Relaxed point defects in As2TeSe2 (C2/m)

Each is one defect in a periodic cell, named by the atoms that it adds and removes. Nearby atoms may have rearranged, and its site needn't be the most stable one. Unless it was free, the lattice is the bulk crystal's, which may come from another functional.

One interstitial Se atom (As20Se21Te10, charge -1, atomic moments summing to 0.6 μB), loosely relaxed in r2SCAN+rVV10:
51
Lattice="-0.8181 0 9.4721 7.1636 -9.6043 0.01 7.1636 9.6043 0.01" pbc="T T T"
Se 5.374 -5.755 0.203
Se 5.375 -1.926 0.202
Se 5.02 1.948 0.446
Se 12.183 -0.026 0.456
Se 5.036 5.762 0.466
As 9.788 -3.841 1.283
As 2.935 -1.972 1.281
As 9.86 0.023 1.316
As 2.696 1.9 1.308
As 10.099 3.892 1.294
Te 7.42 3.807 2.198
Te 7.422 7.715 2.195
Te 7.018 -3.84 2.344
Te 7.054 -7.784 2.448
Te 7.052 0.102 2.446
Se 3.446 -3.844 3.076
Se 10.319 -1.836 3.132
Se 3.159 3.76 3.124
Se 3.403 0.091 3.172
Se 10.566 1.826 3.181
As 8.172 5.762 3.845
As 8.057 -5.778 3.868
As 8.052 -1.899 3.867
As 1.133 -0.034 3.893
As 8.297 1.952 3.904
Se 5.421 5.768 3.958
As 5.188 -5.796 5.371
As 5.185 -1.888 5.372
As 12.431 -0.158 5.549
As 5.267 2.077 5.541
As 5.149 5.763 6.187
Se 2.96 -1.861 6.268
Se 10.156 -0.054 6.321
Se 2.991 1.976 6.312
Se 10.128 3.782 6.279
Se 9.966 -3.839 6.387
Te 6.345 -7.69 6.827
Te 6.342 -3.841 6.787
Te 6.341 0.003 6.829
Te 6.424 3.652 7.325
Te 6.423 7.875 7.326
As 3.545 -0.026 8.054
As 10.707 1.942 8.062
As 3.801 -3.842 8.224
As 10.641 -1.885 8.318
As 3.474 3.802 8.306
Se 1.223 -0.045 9.007
Se 8.387 1.964 9.013
Se 8.274 -5.779 9.088
Se 8.276 -1.909 9.087
Se 8.527 5.761 9.141
